Relaxed structures from a DFT study of these cases:
- the reaction Ru(dmbd)(CO)3 → RuC9H10O3(NH2)* (in which the surface's Si-N bond parts, with what it took from the surface in brackets; Ru(dmbd)(CO)3 = tricarbonyl(2,3-dimethylbutadiene)ruthenium) on amorphous Si3N4 with 4.3 NH2 and 4.3 NH per nm²
- the reaction N-H* + Ru(dmbd)(CO)3 → N-Ru(CO)3(dmbd·H)* (Ru(dmbd)(CO)3 = tricarbonyl(2,3-dimethylbutadiene)ruthenium) on amorphous Si3N4 with 4.3 NH2 and 4.3 NH per nm²
- the reaction Ru(dmbd)(CO)3 → Ru(dmbd)(CO)2* + CO (Ru(dmbd)(CO)3 = tricarbonyl(2,3-dimethylbutadiene)ruthenium) on amorphous Si3N4 with 4.3 NH2 and 4.3 NH per nm²
- tricarbonyl(2,3-dimethylbutadiene)ruthenium adsorbed on amorphous Si3N4 with 4.3 NH2 and 4.3 NH per nm²

They can include metastable forms and reference structures, such as a clean host or a free molecule. Learned potentials proposed many of the starting structures, and made any amorphous part.

A slab (C8H38N46O2RuSi31), relaxed in r2SCAN+rVV10 with the first 39 atoms held:
126
Lattice="10.7284 0 0 0.5929 10.8538 0 0 0 30" pbc="T T F"
H 2.188 4.547 6
H 5.754 2.33 6.18
H 10.494 4.26 6.169
H 3.997 7.335 6.398
H 6.981 8.052 6.418
H 3.483 2.948 6.589
H 6.258 10.457 6.727
H 5.228 4.858 6.786
Si 1.007 4.578 6.898
H 1.956 8.568 7.009
H 10.335 1.802 7.178
N 3.734 6.919 7.282
Si 5.192 1.868 7.478
N 3.711 2.662 7.536
N 8.811 6.255 7.483
H 2.967 10.382 7.474
N 5.474 0.144 7.553
H 8.732 0.884 7.606
H 11.187 8.916 7.608
N 0.959 6.191 7.706
Si 7.428 7.49 7.714
N 8.138 0.096 7.828
Si 4.791 5.75 7.882
Si 2.231 7.385 7.867
N 10.335 8.554 8.019
N 1.193 3.546 8.275
Si 10.277 6.88 8.401
N 3.258 10.443 8.433
Si 10.619 2.415 8.501
N 6.178 6.616 8.522
Si 6.696 0.455 8.708
N 6.376 2.136 8.839
Si 2.89 3.427 8.774
Si 9.291 9.658 8.783
Si 8.696 4.95 8.914
N 7.897 8.588 8.904
N 9.094 3.269 8.985
N 3.942 4.813 9.137
N 2.371 7.853 9.543
Si 2.247 0.795 9.613
N 0.525 1.135 9.568
Si 3.47 9.264 9.636
Si 7.495 3.031 9.843
N 9.798 5.966 9.79
N 7.272 4.745 9.889
N 3.067 2.259 9.992
N 4.973 8.637 9.991
Si 6.626 8.923 10.006
Si 6.413 6.199 10.214
N 7.095 10.527 10.343
N 9.644 10.499 10.315
Si 3.915 5.092 10.827
N 3.39 10.562 10.811
Si 10.518 0.256 10.91
Si 1.98 7.077 11.114
N 6.994 7.619 11.107
N 5.008 6.282 11.244
N 2.294 5.35 11.272
Si 10.053 5.737 11.449
N 7.777 2.468 11.466
Si 8.421 10.302 11.5
Si 3.633 2.44 11.619
N 4.62 3.782 11.605
Si 4.74 7.956 11.618
N 0.95 9.671 11.636
N 10.535 4.11 11.829
N 0.393 7.047 11.768
N 3.063 8.02 12.144
N 4.716 1.249 12.221
N 10.447 1.345 12.281
Si 9.428 2.783 12.282
Si 4.32 10.706 12.277
Si 1.474 4.26 12.409
N 8.952 8.834 12.374
Si 6.421 1.755 12.523
H 5.048 4.005 12.499
N 8.719 6 12.497
Si 7.924 7.479 12.526
Si 10.635 8.554 12.451
N 2.203 2.676 12.576
N 5.226 9.282 12.682
H 6.191 9.596 12.773
N 7.241 0.284 12.861
Si 2.128 9.355 12.87
Si 1.241 1.394 13.245
H 8.616 5.319 13.244
N 2.914 10.827 13.334
H 7.64 0.082 13.766
N 6.2 2.831 13.829
N 9.008 3.228 13.911
N 0.855 8.785 13.896
N 1.638 4.963 13.961
N 6.948 7.399 13.997
H 6.149 8.032 13.993
H 1.306 5.906 14.105
H 6.563 6.459 14.071
H 6.95 3.414 14.17
H 9.84 3.535 14.407
H 8.608 2.485 14.472
H 5.464 2.664 14.496
H 0.925 8.154 14.68
N 0.752 1.818 14.842
H 1.399 4.389 14.758
H 10.687 1.29 15.187
H 4.418 6.669 15.307
H 1.498 1.734 15.522
H 4.403 8.417 15.595
C 8.588 9.42 15.724
O 9.044 10.488 15.655
C 9.471 6.808 15.943
O 10.495 6.272 16.043
Ru 7.851 7.734 16.023
H 6.186 5.318 16.088
C 4.519 7.442 16.072
C 6.572 6.082 16.76
H 3.677 7.311 16.758
C 5.81 7.3 16.83
H 5.121 9.986 16.808
C 6.389 8.381 17.541
H 7.036 5.678 17.651
C 5.733 9.724 17.672
H 6.487 10.501 17.808
C 7.696 8.113 18.117
H 8.207 8.972 18.541
H 5.086 9.739 18.555
H 7.84 7.209 18.701

A slab (H28N46Si31), relaxed in r2SCAN+rVV10 with the first 39 atoms held:
105
Lattice="10.7284 0 0 0.5929 10.8538 0 0 0 30" pbc="T T F"
H 2.188 4.547 6
H 5.754 2.33 6.18
H 10.494 4.261 6.169
H 3.997 7.335 6.398
H 6.981 8.052 6.417
H 3.483 2.948 6.589
H 6.258 10.457 6.727
H 5.228 4.859 6.786
Si 1.007 4.577 6.898
H 1.956 8.568 7.009
H 10.335 1.802 7.178
N 3.734 6.919 7.282
Si 5.192 1.868 7.478
N 3.711 2.662 7.536
N 8.811 6.255 7.483
H 2.967 10.382 7.474
N 5.474 0.144 7.553
H 8.732 0.884 7.606
H 11.187 8.916 7.608
N 0.959 6.191 7.706
Si 7.428 7.49 7.714
N 8.138 0.096 7.828
Si 4.791 5.75 7.882
Si 2.231 7.385 7.867
N 10.335 8.554 8.019
N 1.193 3.546 8.275
Si 10.277 6.88 8.401
N 3.258 10.443 8.433
Si 10.619 2.415 8.501
N 6.178 6.616 8.522
Si 6.697 0.455 8.707
N 6.376 2.136 8.839
Si 2.889 3.427 8.774
Si 9.291 9.658 8.783
Si 8.696 4.95 8.914
N 7.897 8.588 8.904
N 9.094 3.269 8.985
N 3.942 4.813 9.137
N 2.371 7.853 9.543
Si 2.261 0.794 9.616
N 0.538 1.137 9.561
Si 3.485 9.261 9.629
Si 7.496 3.029 9.838
N 9.803 5.96 9.787
N 7.274 4.74 9.892
N 3.076 2.261 9.997
N 4.979 8.626 9.999
Si 6.638 8.917 10.039
Si 6.423 6.199 10.216
N 7.101 10.53 10.344
N 9.643 10.519 10.316
Si 3.916 5.099 10.823
N 3.425 10.559 10.807
Si 10.523 0.267 10.898
Si 1.962 7.07 11.101
N 7.037 7.588 11.097
N 5.012 6.284 11.249
N 2.29 5.347 11.266
Si 10.041 5.742 11.45
N 7.787 2.46 11.458
Si 8.422 10.338 11.51
Si 3.652 2.448 11.621
N 4.63 3.793 11.596
Si 4.699 7.944 11.615
N 0.963 9.683 11.612
N 10.531 4.113 11.832
N 11.108 7.056 11.76
N 3.033 7.994 12.141
N 4.74 1.269 12.238
N 10.478 1.355 12.269
Si 9.434 2.775 12.274
Si 4.378 10.705 12.261
Si 1.469 4.262 12.397
Si 10.635 8.577 12.424
N 8.957 8.863 12.376
Si 6.447 1.775 12.541
H 5.077 4.028 12.475
N 8.73 6.023 12.513
Si 7.918 7.507 12.541
N 2.223 2.693 12.581
N 5.263 9.277 12.585
Si 2.144 9.367 12.839
N 7.384 0.391 12.898
Si 1.268 1.396 13.225
H 8.581 5.319 13.228
N 2.944 10.831 13.316
H 5.765 9.12 13.453
H 7.846 10.671 13.719
N 6.192 2.853 13.843
N 9.003 3.203 13.907
N 0.858 8.814 13.877
N 1.617 4.976 13.957
N 7.028 7.629 14.031
H 1.291 5.925 14.071
H 6.901 3.479 14.19
H 6.369 6.885 14.23
H 8.558 2.448 14.417
H 5.351 2.805 14.393
H 9.847 3.439 14.419
H 0.966 8.147 14.627
H 1.37 4.4 14.75
N 0.78 1.819 14.833
H 7.615 7.759 14.845
H 10.716 1.278 15.16
H 1.53 1.694 15.503

A slab (C9H38N46O3RuSi31), relaxed in r2SCAN+rVV10 with the first 39 atoms held:
128
Lattice="10.7284 0 0 0.5929 10.8538 0 0 0 30" pbc="T T F"
H 2.188 4.547 6
H 5.754 2.33 6.18
H 10.494 4.26 6.169
H 3.997 7.335 6.398
H 6.981 8.052 6.418
H 3.483 2.948 6.589
H 6.258 10.457 6.727
H 5.228 4.858 6.786
Si 1.007 4.578 6.898
H 1.956 8.568 7.009
H 10.335 1.802 7.178
N 3.734 6.919 7.282
Si 5.192 1.868 7.478
N 3.711 2.662 7.536
N 8.811 6.255 7.483
H 2.967 10.382 7.474
N 5.474 0.144 7.553
H 8.732 0.884 7.606
H 11.187 8.916 7.608
N 0.959 6.191 7.706
Si 7.428 7.49 7.714
N 8.138 0.096 7.828
Si 4.791 5.75 7.882
Si 2.231 7.385 7.867
N 10.335 8.554 8.019
N 1.193 3.546 8.275
Si 10.277 6.88 8.401
N 3.258 10.443 8.433
Si 10.619 2.415 8.501
N 6.178 6.616 8.522
Si 6.696 0.455 8.708
N 6.376 2.136 8.839
Si 2.89 3.427 8.774
Si 9.291 9.658 8.783
Si 8.696 4.95 8.914
N 7.897 8.588 8.904
N 9.094 3.269 8.985
N 3.942 4.813 9.137
N 2.371 7.853 9.543
Si 2.255 0.793 9.616
N 0.532 1.135 9.569
Si 3.481 9.261 9.632
Si 7.495 3.03 9.836
N 9.804 5.958 9.786
N 7.275 4.742 9.893
N 3.08 2.255 9.988
N 4.978 8.631 10.003
Si 6.638 8.92 10.038
Si 6.426 6.203 10.216
N 7.102 10.53 10.348
N 9.641 10.501 10.324
Si 3.919 5.102 10.821
N 3.412 10.56 10.815
Si 10.522 0.25 10.904
Si 1.957 7.072 11.095
N 7.043 7.595 11.098
N 2.289 5.349 11.249
N 5.016 6.287 11.251
Si 10.039 5.741 11.45
N 7.781 2.458 11.454
Si 8.423 10.324 11.522
Si 3.654 2.447 11.609
N 4.632 3.793 11.591
Si 4.694 7.947 11.616
N 0.955 9.666 11.625
N 10.522 4.104 11.82
N 11.104 7.058 11.751
N 3.03 7.994 12.134
N 4.731 1.266 12.24
N 10.467 1.344 12.279
Si 9.425 2.77 12.269
Si 4.363 10.707 12.27
Si 1.466 4.263 12.374
N 8.958 8.858 12.424
Si 6.442 1.771 12.537
H 5.079 4.016 12.475
N 8.733 6.023 12.519
Si 10.641 8.558 12.474
N 2.22 2.694 12.554
Si 7.91 7.501 12.55
N 5.246 9.278 12.599
N 7.374 0.387 12.897
Si 2.133 9.355 12.853
Si 1.26 1.417 13.215
H 8.545 5.297 13.202
N 2.919 10.834 13.33
H 5.769 9.129 13.455
H 7.869 10.695 13.74
N 6.18 2.865 13.827
N 8.988 3.206 13.9
N 1.607 5.023 13.907
H 1.342 6.001 13.936
N 0.916 8.697 13.917
N 6.973 7.582 14.016
H 6.257 6.871 14.116
H 6.914 3.446 14.199
H 8.58 2.44 14.427
H 5.378 2.751 14.425
H 9.824 3.491 14.399
H 1.209 4.533 14.697
N 0.805 1.953 14.798
H 9.886 7.055 14.84
H 7.545 7.567 14.851
H 10.727 1.524 15.226
H 1.566 1.975 15.463
H 1.993 7.262 15.686
O 8.757 0.122 15.803
C 10.038 7.299 15.898
Ru 0.733 8.896 15.941
C 10.167 10.167 15.865
H 8.662 5.041 16.118
H 2.987 5.949 16.12
C 2.313 10.107 16.177
H 9.069 7.612 16.3
C 2.192 6.576 16.537
C 10.465 6.061 16.646
O 3.163 10.718 16.631
C 1.01 5.734 16.929
H 2.081 3.88 16.999
C 9.285 5.198 17.005
H 9.552 4.22 17.401
H 2.621 7.121 17.382
C 1.445 4.492 17.65
H 8.655 5.703 17.745
C 0.537 8.796 17.829
H 0.624 3.874 18.002
H 2.062 4.754 18.516
O 11.104 8.743 18.962

A slab (C8H38N46O2RuSi31), relaxed in r2SCAN+rVV10 with the first 39 atoms held:
126
Lattice="10.7284 0 0 0.5929 10.8538 0 0 0 30" pbc="T T F"
H 2.188 4.547 6
H 5.754 2.33 6.18
H 10.494 4.261 6.169
H 3.997 7.335 6.398
H 6.981 8.052 6.417
H 3.483 2.948 6.589
H 6.258 10.457 6.727
H 5.228 4.859 6.786
Si 1.007 4.577 6.898
H 1.956 8.568 7.009
H 10.335 1.802 7.178
N 3.734 6.919 7.282
Si 5.192 1.868 7.478
N 3.711 2.662 7.536
N 8.811 6.255 7.483
H 2.967 10.382 7.474
N 5.474 0.144 7.553
H 8.732 0.884 7.606
H 11.187 8.916 7.608
N 0.959 6.191 7.706
Si 7.428 7.49 7.714
N 8.138 0.096 7.828
Si 4.791 5.75 7.882
Si 2.231 7.385 7.867
N 10.335 8.554 8.019
N 1.193 3.546 8.275
Si 10.277 6.88 8.401
N 3.258 10.443 8.433
Si 10.619 2.415 8.501
N 6.178 6.616 8.522
Si 6.697 0.455 8.707
N 6.376 2.136 8.839
Si 2.889 3.427 8.774
Si 9.291 9.658 8.783
Si 8.696 4.95 8.914
N 7.897 8.588 8.904
N 9.094 3.269 8.985
N 3.942 4.813 9.137
N 2.371 7.853 9.543
Si 2.254 0.792 9.618
N 0.53 1.129 9.566
Si 3.488 9.26 9.627
Si 7.495 3.03 9.839
N 9.796 5.969 9.783
N 7.278 4.742 9.897
N 3.069 2.259 9.998
N 4.985 8.633 9.999
Si 6.645 8.919 10.043
Si 6.428 6.204 10.216
N 7.112 10.53 10.35
N 9.653 10.488 10.332
Si 3.924 5.097 10.824
N 3.409 10.551 10.81
Si 10.519 0.27 10.917
Si 1.972 7.058 11.096
N 7.046 7.592 11.1
N 5.015 6.289 11.245
N 2.297 5.339 11.268
Si 10.03 5.746 11.44
N 7.785 2.454 11.456
Si 8.427 10.321 11.53
Si 3.657 2.456 11.618
N 4.647 3.792 11.586
Si 4.708 7.95 11.612
N 0.387 7.051 11.745
N 0.937 9.706 11.71
N 10.517 4.111 11.783
N 3.039 7.994 12.127
N 4.738 1.27 12.232
N 10.481 1.375 12.271
Si 9.427 2.786 12.268
Si 4.373 10.712 12.261
Si 1.437 4.263 12.383
Si 10.637 8.542 12.449
N 8.962 8.848 12.427
Si 6.45 1.771 12.544
H 5.1 4.009 12.47
N 8.755 6.034 12.537
N 2.236 2.722 12.59
Si 7.898 7.494 12.569
N 5.257 9.284 12.588
N 7.381 0.383 12.907
Si 2.176 9.357 12.853
Si 1.267 1.426 13.231
H 8.556 5.301 13.211
N 2.933 10.848 13.311
H 5.715 9.12 13.481
H 7.842 10.672 13.736
N 6.184 2.871 13.824
N 9.003 3.24 13.889
N 0.968 8.593 13.931
N 1.411 4.978 13.956
H 6.139 6.908 14.018
N 6.923 7.552 13.992
H 1.295 7.647 14.138
H 6.905 3.477 14.185
H 0.622 5.578 14.162
H 8.561 2.507 14.432
H 5.401 2.74 14.445
H 9.837 3.52 14.398
H 1.514 4.315 14.712
N 0.775 1.884 14.818
H 7.438 7.433 14.857
H 10.681 1.418 15.177
H 3.869 5.934 15.349
H 1.501 1.797 15.519
H 4.848 10.273 15.465
H 2.371 10.637 15.623
H 1.419 6.398 15.99
C 9.703 7.682 16.058
Ru 11.177 8.864 16.132
H 5.125 6.833 16.235
O 8.909 6.853 16.241
H 5.589 8.816 16.152
C 4.085 6.507 16.26
C 4.794 9.549 16.287
C 3.124 7.65 16.388
C 3.419 8.958 16.364
C 2.287 9.933 16.453
C 1.694 7.254 16.615
H 3.977 5.81 17.099
H 5.006 10.112 17.203
H 2.364 10.526 17.375
H 1.531 6.947 17.653
C 10.885 9.177 17.902
O 10.739 9.378 19.028

A slab (C8H38N46O2RuSi31), relaxed in r2SCAN+rVV10 with the first 39 atoms held:
126
Lattice="10.7284 0 0 0.5929 10.8538 0 0 0 30" pbc="T T F"
H 2.188 4.547 6
H 5.754 2.33 6.18
H 10.494 4.26 6.169
H 3.997 7.335 6.398
H 6.981 8.052 6.418
H 3.483 2.948 6.589
H 6.258 10.457 6.727
H 5.228 4.858 6.786
Si 1.007 4.578 6.898
H 1.956 8.568 7.009
H 10.335 1.802 7.178
N 3.734 6.919 7.282
Si 5.192 1.868 7.478
N 3.711 2.662 7.536
N 8.811 6.255 7.483
H 2.967 10.382 7.474
N 5.474 0.144 7.553
H 8.732 0.884 7.606
H 11.187 8.916 7.608
N 0.959 6.191 7.706
Si 7.428 7.49 7.714
N 8.138 0.096 7.828
Si 4.791 5.75 7.882
Si 2.231 7.385 7.867
N 10.335 8.554 8.019
N 1.193 3.546 8.275
Si 10.277 6.88 8.401
N 3.258 10.443 8.433
Si 10.619 2.415 8.501
N 6.178 6.616 8.522
Si 6.696 0.455 8.708
N 6.376 2.136 8.839
Si 2.89 3.427 8.774
Si 9.291 9.658 8.783
Si 8.696 4.95 8.914
N 7.897 8.588 8.904
N 9.094 3.269 8.985
N 3.942 4.813 9.137
N 2.371 7.853 9.543
Si 2.261 0.793 9.615
N 0.537 1.131 9.55
Si 3.494 9.256 9.622
Si 7.498 3.032 9.836
N 9.798 5.972 9.788
N 7.273 4.742 9.885
N 3.058 2.268 10.012
N 4.986 8.624 10.004
Si 6.645 8.914 10.043
Si 6.429 6.202 10.218
N 7.098 10.531 10.339
N 9.639 10.517 10.316
Si 3.916 5.093 10.828
N 3.434 10.551 10.797
Si 10.516 0.275 10.885
Si 1.965 7.057 11.106
N 7.044 7.59 11.104
N 5.014 6.279 11.242
N 2.291 5.335 11.296
Si 10.022 5.756 11.447
N 7.795 2.482 11.46
Si 8.415 10.344 11.514
Si 3.637 2.454 11.641
N 4.616 3.795 11.617
Si 4.72 7.937 11.618
N 0.958 9.697 11.62
N 10.508 4.125 11.81
N 11.109 7.061 11.778
N 3.042 7.982 12.137
N 4.745 1.28 12.233
Si 4.405 10.708 12.238
N 10.485 1.365 12.25
Si 9.436 2.776 12.278
Si 1.42 4.244 12.407
Si 10.63 8.588 12.421
N 8.956 8.874 12.386
Si 6.455 1.794 12.537
H 5.09 4.011 12.492
N 8.705 6.021 12.506
N 2.206 2.695 12.624
Si 7.91 7.517 12.574
N 5.28 9.278 12.581
Si 2.178 9.367 12.796
N 7.371 0.404 12.879
Si 1.265 1.345 13.219
H 8.608 5.357 13.265
N 2.969 10.827 13.273
H 5.652 9.1 13.507
H 7.86 10.729 13.733
N 6.214 2.914 13.812
N 9.093 3.179 13.935
N 0.904 8.787 13.896
N 1.281 4.82 14.031
N 7.052 7.604 14.06
H 7.026 3.39 14.183
H 0.869 5.732 14.182
H 9.859 3.694 14.363
H 1.142 7.954 14.436
H 8.795 2.42 14.538
H 5.537 2.679 14.522
H 6.662 6.762 14.459
H 2.094 4.734 14.627
H 7.418 8.203 14.788
N 0.785 1.297 14.901
H 0.136 2.003 15.223
H 3.11 9.508 15.41
H 1.6 1.317 15.507
C 9.342 10.261 15.529
Ru 11.195 10.054 15.741
O 8.185 10.153 15.655
H 10.023 7.662 15.77
H 4.269 7.264 15.856
C 2.436 9.337 16.263
C 10.669 8.163 16.515
H 10.925 5.401 16.562
C 2.368 7.879 16.609
C 3.684 7.18 16.78
C 1.157 7.318 16.769
H 3.595 6.124 17.036
H 2.907 9.875 17.099
C 0.881 5.921 17.242
H 1.778 5.311 17.351
H 10.051 8.227 17.419
C 11.116 10.771 17.417
H 4.279 7.666 17.56
H 0.38 5.949 18.215
O 10.492 0.323 18.498

A slab (C9H38N46O3RuSi31), relaxed in r2SCAN+rVV10 with the first 39 atoms held:
128
Lattice="10.7284 0 0 0.5929 10.8538 0 0 0 30" pbc="T T F"
H 2.188 4.547 6
H 5.754 2.33 6.18
H 10.494 4.261 6.169
H 3.997 7.335 6.398
H 6.981 8.052 6.417
H 3.483 2.948 6.589
H 6.258 10.457 6.727
H 5.228 4.859 6.786
Si 1.007 4.577 6.898
H 1.956 8.568 7.009
H 10.335 1.802 7.178
N 3.734 6.919 7.282
Si 5.192 1.868 7.478
N 3.711 2.662 7.536
N 8.811 6.255 7.483
H 2.967 10.382 7.474
N 5.474 0.144 7.553
H 8.732 0.884 7.606
H 11.187 8.916 7.608
N 0.959 6.191 7.706
Si 7.428 7.49 7.714
N 8.138 0.096 7.828
Si 4.791 5.75 7.882
Si 2.231 7.385 7.867
N 10.335 8.554 8.019
N 1.193 3.546 8.275
Si 10.277 6.88 8.401
N 3.258 10.443 8.433
Si 10.619 2.415 8.501
N 6.178 6.616 8.522
Si 6.697 0.455 8.707
N 6.376 2.136 8.839
Si 2.889 3.427 8.774
Si 9.291 9.658 8.783
Si 8.696 4.95 8.914
N 7.897 8.588 8.904
N 9.094 3.269 8.985
N 3.942 4.813 9.137
N 2.371 7.853 9.543
Si 2.251 0.791 9.619
N 0.529 1.135 9.572
Si 3.484 9.261 9.629
Si 7.494 3.032 9.839
N 9.804 5.947 9.784
N 7.274 4.744 9.89
N 3.077 2.252 9.985
N 4.98 8.633 10
Si 6.64 8.922 10.038
Si 6.431 6.205 10.219
N 7.104 10.533 10.344
N 9.648 10.495 10.331
Si 3.929 5.097 10.821
N 3.399 10.55 10.818
Si 10.512 0.28 10.921
Si 1.961 7.062 11.086
N 7.038 7.602 11.106
N 5.018 6.287 11.25
N 2.305 5.347 11.271
N 7.778 2.468 11.46
Si 10.03 5.753 11.453
Si 8.416 10.332 11.524
Si 3.652 2.452 11.606
N 4.644 3.788 11.583
Si 4.708 7.949 11.613
N 11.091 7.089 11.683
N 0.93 9.714 11.708
N 10.516 4.128 11.871
N 3.032 7.986 12.128
N 4.723 1.267 12.234
N 10.472 1.372 12.285
Si 9.414 2.781 12.299
Si 4.355 10.711 12.277
Si 1.453 4.28 12.394
Si 10.62 8.553 12.427
N 8.951 8.868 12.428
Si 6.433 1.779 12.539
H 5.102 3.992 12.468
N 8.722 6.034 12.516
N 2.227 2.713 12.553
Si 7.899 7.511 12.569
N 5.236 9.282 12.6
Si 2.158 9.344 12.844
N 7.353 0.387 12.889
Si 1.269 1.44 13.232
H 8.607 5.348 13.256
N 2.907 10.831 13.333
H 5.752 9.124 13.46
N 6.16 2.891 13.814
H 7.896 10.728 13.756
N 8.97 3.174 13.929
N 1.478 5.166 13.869
N 0.945 8.551 13.915
N 6.974 7.608 14.029
H 1.187 7.571 14.09
H 6.927 3.421 14.201
H 2.385 5.502 14.168
H 6.317 6.856 14.2
H 8.544 2.394 14.42
H 9.823 3.373 14.447
H 5.435 2.677 14.482
H 0.967 4.842 14.678
N 0.836 2.026 14.795
H 7.533 7.734 14.864
H 9.594 7.361 15.029
H 0.225 1.439 15.348
H 1.641 2.265 15.363
O 8.482 0.297 15.721
H 2.584 7.269 15.723
C 9.958 10.409 15.726
H 8.881 4.996 15.962
C 9.887 7.528 16.077
Ru 0.613 9.117 16.061
C 2.225 10.196 16.252
H 2.648 4.772 16.644
C 10.476 6.263 16.627
C 1.891 7.439 16.567
H 8.966 7.785 16.619
O 3.187 10.714 16.597
C 1.07 6.214 16.844
C 9.5 5.147 16.853
H 9.969 4.194 17.102
C 1.833 5.019 17.335
H 2.545 7.652 17.421
H 1.216 4.128 17.461
H 8.812 5.402 17.666
C 11.031 9.188 17.887
H 2.309 5.234 18.297
O 10.829 9.18 19.015

A slab (H28N46Si31), relaxed in r2SCAN+rVV10 with the first 39 atoms held:
105
Lattice="10.7284 0 0 0.5929 10.8538 0 0 0 30" pbc="T T F"
H 2.188 4.547 6
H 5.754 2.33 6.18
H 10.494 4.26 6.169
H 3.997 7.335 6.398
H 6.981 8.052 6.418
H 3.483 2.948 6.589
H 6.258 10.457 6.727
H 5.228 4.858 6.786
Si 1.007 4.578 6.898
H 1.956 8.568 7.009
H 10.335 1.802 7.178
N 3.734 6.919 7.282
Si 5.192 1.868 7.478
N 3.711 2.662 7.536
N 8.811 6.255 7.483
H 2.967 10.382 7.474
N 5.474 0.144 7.553
H 8.732 0.884 7.606
H 11.187 8.916 7.608
N 0.959 6.191 7.706
Si 7.428 7.49 7.714
N 8.138 0.096 7.828
Si 4.791 5.75 7.882
Si 2.231 7.385 7.867
N 10.335 8.554 8.019
N 1.193 3.546 8.276
Si 10.277 6.88 8.401
N 3.258 10.443 8.433
Si 10.619 2.415 8.501
N 6.178 6.616 8.522
Si 6.696 0.455 8.708
N 6.376 2.136 8.84
Si 2.89 3.427 8.774
Si 9.291 9.658 8.783
Si 8.696 4.95 8.914
N 7.897 8.588 8.904
N 9.094 3.269 8.985
N 3.942 4.813 9.137
N 2.371 7.853 9.543
Si 2.261 0.795 9.616
N 0.54 1.138 9.562
Si 3.485 9.262 9.629
Si 7.499 3.027 9.839
N 9.798 5.967 9.783
N 7.276 4.74 9.896
N 3.078 2.261 9.997
N 4.979 8.625 9.999
Si 6.638 8.918 10.039
Si 6.423 6.198 10.214
N 7.102 10.53 10.344
N 9.648 10.523 10.318
Si 3.923 5.092 10.825
N 3.427 10.56 10.807
Si 10.532 0.269 10.905
Si 1.963 7.063 11.103
N 7.036 7.588 11.095
N 5.013 6.282 11.249
N 2.299 5.339 11.284
Si 10.028 5.745 11.439
N 7.795 2.452 11.458
Si 8.426 10.34 11.509
Si 3.657 2.449 11.622
N 4.644 3.788 11.593
Si 4.702 7.943 11.614
N 0.962 9.672 11.606
N 10.511 4.111 11.793
N 11.107 7.047 11.761
N 3.034 7.986 12.144
N 4.74 1.268 12.246
N 10.506 1.354 12.279
Si 9.447 2.756 12.275
Si 4.375 10.704 12.267
Si 1.429 4.24 12.37
Si 10.633 8.572 12.421
N 8.955 8.862 12.375
Si 6.454 1.772 12.543
H 5.111 4.005 12.469
N 8.731 6.028 12.518
Si 7.914 7.51 12.541
N 2.228 2.711 12.58
N 5.266 9.276 12.584
Si 2.14 9.36 12.834
N 7.39 0.388 12.902
H 8.521 5.302 13.192
Si 1.308 1.402 13.276
N 2.939 10.813 13.316
H 5.735 9.108 13.467
H 7.852 10.666 13.72
N 6.209 2.887 13.821
N 9.054 3.216 13.911
N 0.857 8.804 13.874
N 1.303 4.849 13.999
N 7.026 7.619 14.032
H 0.967 5.803 14.058
H 7.013 3.36 14.211
H 9.838 3.723 14.312
H 6.429 6.832 14.256
H 8.849 2.429 14.518
H 5.471 2.701 14.483
H 2.159 4.775 14.536
H 0.967 8.129 14.616
H 7.612 7.81 14.835
N 1.024 1.766 14.919
H 0.746 2.7 15.178
H 0.616 1.061 15.513
